Relaxed surfaces of YSc2SbGe6Te12 (C2/m)

Miller indices refer to the conventional cell with roughly a = 7.3 Å, b = 12.6 Å, c = 14.5 Å, beta = 99.5°. A slab's termination, or an adsorbate's site, needn't be the most stable one. Unless it was free, the lattice is the bulk crystal's, which may come from another functional.

A (13-3) slab with CO added as an adsorbate (1 C, 18 Ge, 1 O, 3 Sb, 6 Sc, 36 Te and 3 Y atoms), relaxed in r2SCAN+rVV10 with the first 42 atoms held:
68
Lattice="12.5984 0 0 -4.2129 17.2743 0 0 0 27.4101" pbc="T T F"
Te 0.005 9.472 6.605
Ge 1.5 11.458 7.718
Ge -1.5 11.43 7.815
Te -1.996 14.805 9.163
Y 0.038 8.282 9.343
Te 1.995 14.757 9.275
Te 2.143 1.503 9.354
Te 6.364 10.395 9.43
Te 10.666 1.632 9.451
Te 2.145 6.069 9.544
Te 10.556 6.056 9.537
Te 6.214 1.705 9.574
Ge 0.012 13.002 9.609
Sc 0.011 16.824 9.562
Ge 0.06 4.323 9.676
Ge 4.382 12.255 9.711
Ge 8.295 12.313 9.712
Te 6.463 14.665 9.707
Sc 8.463 16.802 9.67
Sb 4.201 17.117 9.693
Te 2.277 10.313 9.934
Te -2.208 10.226 10.011
Ge 2.055 6.094 12.296
Ge 10.664 6.104 12.289
Sc 10.54 1.614 12.414
Te 8.482 3.688 12.423
Ge 6.36 6.197 12.445
Te 0.061 12.492 12.418
Te 4.26 12.481 12.427
Te 8.461 12.493 12.42
Te 0.143 16.767 12.389
Te 8.372 16.801 12.386
Sb 2.17 1.642 12.455
Sc 6.399 1.671 12.497
Te -0.015 3.792 12.521
Te 4.354 3.758 12.524
Te 0.067 8.067 12.492
Te 4.265 8.066 12.49
Te 8.466 8.078 12.483
Y 6.363 10.279 12.455
Ge 6.366 14.362 12.465
Te 4.244 16.871 12.487
Ge -1.987 14.422 12.642
Ge 2.064 14.396 12.554
Te 2.328 10.325 14.881
Te -2.132 10.235 14.95
Sb 8.519 3.424 15.216
Te 6.272 5.9 15.191
Ge 4.437 8.237 15.2
Ge 8.341 8.303 15.201
Ge 0.074 16.217 15.218
Te 10.726 1.578 15.338
Sc 0.113 3.738 15.347
Sc 4.223 3.72 15.272
Ge 0.101 7.554 15.298
Te 2.174 14.484 15.324
Te -2.029 14.476 15.386
Te 6.289 1.611 15.458
Te 6.364 10.165 15.48
Te 2.165 1.75 15.567
Te 10.717 5.799 15.628
Y 0.093 12.275 15.565
Te 2.118 5.753 15.761
Ge 1.643 9.117 17.079
Ge -1.385 9.094 17.176
C 4.739 4.025 17.563
Te 0.125 11.066 18.295
O 5.033 4.178 18.642

A (13-3) slab with CO added as an adsorbate (1 C, 18 Ge, 1 O, 3 Sb, 6 Sc, 36 Te and 3 Y atoms), relaxed in r2SCAN+rVV10 with the first 42 atoms held:
68
Lattice="12.5984 0 0 -4.2129 17.2743 0 0 0 27.4101" pbc="T T F"
Te 0.005 9.472 6.605
Ge 1.5 11.458 7.718
Ge -1.5 11.43 7.815
Te -1.996 14.805 9.163
Y 0.038 8.282 9.343
Te 1.995 14.757 9.275
Te 2.143 1.503 9.354
Te 6.364 10.395 9.43
Te 10.666 1.632 9.451
Te 2.145 6.069 9.544
Te 10.556 6.056 9.537
Te 6.214 1.705 9.574
Ge 0.012 13.002 9.609
Sc 0.011 16.824 9.562
Ge 0.06 4.323 9.676
Ge 4.382 12.255 9.711
Ge 8.295 12.313 9.712
Te 6.463 14.665 9.707
Sc 8.463 16.802 9.67
Sb 4.201 17.117 9.693
Te 2.277 10.313 9.934
Te -2.208 10.226 10.011
Ge 2.055 6.094 12.296
Ge 10.664 6.104 12.289
Sc 10.54 1.614 12.414
Te 8.482 3.688 12.423
Ge 6.36 6.197 12.445
Te 0.061 12.492 12.418
Te 4.26 12.481 12.427
Te 8.461 12.493 12.42
Te 0.143 16.767 12.389
Te 8.372 16.801 12.386
Sb 2.17 1.642 12.455
Sc 6.399 1.671 12.497
Te -0.015 3.792 12.521
Te 4.354 3.758 12.524
Te 0.067 8.067 12.492
Te 4.265 8.066 12.49
Te 8.466 8.078 12.483
Y 6.363 10.279 12.455
Ge 6.366 14.362 12.465
Te 4.244 16.871 12.487
Ge -1.987 14.421 12.641
Ge 2.063 14.395 12.563
Te 2.305 10.321 14.842
Te -2.139 10.234 14.975
Sb 8.529 3.443 15.218
Sc 4.261 3.75 15.239
Te 6.257 5.902 15.203
Ge 4.434 8.253 15.202
Ge 8.345 8.295 15.2
Ge 0.071 16.217 15.221
Te 10.731 1.59 15.338
Sc 0.124 3.75 15.347
Ge 0.134 7.571 15.298
Te 2.173 14.48 15.332
Te -2.031 14.478 15.384
Te 6.282 1.653 15.461
Te 6.373 10.17 15.477
Te 2.191 1.776 15.551
Te 10.736 5.817 15.621
Y 0.086 12.273 15.568
Te 2.136 5.758 15.757
Ge 1.716 9.147 17.091
Ge -1.343 9.072 17.173
C 3.899 11.165 18.147
O 4.2 12.25 18.214
Te 0.151 11.064 18.298

A (13-3) slab (18 Ge, 3 Sb, 6 Sc, 36 Te and 3 Y atoms), relaxed in r2SCAN+rVV10 with the first 42 atoms held:
66
Lattice="12.5984 0 0 -4.2129 17.2743 0 0 0 27.4101" pbc="T T F"
Te 0.005 9.472 6.605
Ge 1.5 11.458 7.718
Ge -1.5 11.43 7.815
Te -1.996 14.805 9.163
Y 0.038 8.282 9.343
Te 1.995 14.757 9.275
Te 2.143 1.503 9.354
Te 6.364 10.395 9.43
Te 10.666 1.632 9.451
Te 2.145 6.069 9.544
Te 10.556 6.056 9.537
Te 6.214 1.705 9.574
Ge 0.012 13.002 9.609
Sc 0.011 16.824 9.562
Ge 0.06 4.323 9.676
Ge 4.382 12.255 9.711
Ge 8.295 12.313 9.712
Te 6.463 14.665 9.707
Sc 8.463 16.802 9.67
Sb 4.201 17.117 9.693
Te 2.277 10.313 9.934
Te -2.208 10.226 10.011
Ge 2.055 6.094 12.296
Ge 10.664 6.104 12.289
Sc 10.54 1.614 12.414
Te 8.482 3.688 12.423
Ge 6.36 6.197 12.445
Te 0.061 12.492 12.418
Te 4.26 12.481 12.427
Te 8.461 12.493 12.42
Te 0.143 16.767 12.389
Te 8.372 16.801 12.386
Sb 2.17 1.642 12.455
Sc 6.399 1.671 12.497
Te -0.015 3.792 12.521
Te 4.354 3.758 12.524
Te 0.067 8.067 12.492
Te 4.265 8.066 12.49
Te 8.466 8.078 12.483
Y 6.363 10.279 12.455
Ge 6.366 14.362 12.465
Te 4.244 16.871 12.487
Ge -1.988 14.422 12.642
Ge 2.063 14.397 12.558
Te 2.328 10.324 14.88
Te -2.13 10.233 14.96
Sb 8.526 3.442 15.219
Sc 4.263 3.747 15.237
Te 6.26 5.892 15.203
Ge 4.436 8.246 15.2
Ge 8.34 8.303 15.2
Ge 0.07 16.219 15.222
Te 10.733 1.586 15.335
Sc 0.122 3.745 15.346
Ge 0.114 7.553 15.299
Te 2.173 14.486 15.324
Te -2.03 14.477 15.385
Te 6.282 1.649 15.459
Te 6.367 10.17 15.478
Te 2.19 1.777 15.553
Te 10.724 5.804 15.631
Y 0.092 12.273 15.569
Te 2.136 5.755 15.755
Ge 1.648 9.117 17.081
Ge -1.369 9.09 17.181
Te 0.136 11.068 18.3

A (13-3) slab (18 Ge, 3 Sb, 6 Sc, 36 Te and 3 Y atoms), relaxed in HSE06+D4 with the first 42 atoms held:
66
Lattice="12.5984 0 0 -4.2129 17.2743 0 0 0 27.4101" pbc="T T F"
Te 0.005 9.472 6.605
Ge 1.5 11.458 7.718
Ge -1.5 11.43 7.815
Te -1.996 14.805 9.163
Y 0.038 8.282 9.343
Te 1.995 14.757 9.275
Te 2.143 1.503 9.354
Te 6.364 10.395 9.43
Te 10.666 1.632 9.451
Te 2.145 6.069 9.544
Te 10.556 6.056 9.537
Te 6.214 1.705 9.574
Ge 0.012 13.002 9.609
Sc 0.011 16.824 9.562
Ge 0.06 4.323 9.676
Ge 4.382 12.255 9.711
Ge 8.295 12.313 9.712
Te 6.463 14.665 9.707
Sc 8.463 16.802 9.67
Sb 4.201 17.117 9.693
Te 2.277 10.313 9.934
Te -2.208 10.226 10.011
Ge 2.055 6.094 12.296
Ge 10.664 6.104 12.289
Sc 10.54 1.614 12.414
Te 8.482 3.688 12.423
Ge 6.36 6.197 12.445
Te 0.061 12.492 12.418
Te 4.26 12.481 12.427
Te 8.461 12.493 12.42
Te 0.143 16.767 12.389
Te 8.372 16.801 12.386
Sb 2.17 1.642 12.455
Sc 6.399 1.671 12.497
Te -0.015 3.792 12.521
Te 4.354 3.758 12.524
Te 0.067 8.067 12.492
Te 4.265 8.066 12.49
Te 8.466 8.078 12.483
Y 6.363 10.279 12.455
Ge 6.366 14.362 12.465
Te 4.244 16.871 12.487
Ge -1.977 14.408 12.601
Ge 2.058 14.369 12.587
Te 2.214 10.331 14.619
Te -2.081 10.204 14.853
Sb 8.551 3.414 15.192
Sc 4.248 3.746 15.219
Te 6.252 5.895 15.204
Ge 0.104 7.541 15.225
Ge 4.486 8.183 15.196
Ge 8.38 8.32 15.187
Ge 0.053 16.205 15.207
Te 10.728 1.583 15.312
Sc 0.122 3.745 15.324
Te -2.023 14.45 15.346
Te 2.15 14.467 15.348
Te 6.284 1.663 15.425
Te 2.191 1.763 15.503
Te 6.373 10.151 15.455
Te 10.732 5.79 15.611
Y 0.09 12.25 15.564
Te 2.121 5.735 15.712
Ge 1.825 9.109 16.852
Ge -1.366 9.065 17.089
Te 0.227 10.942 18.217
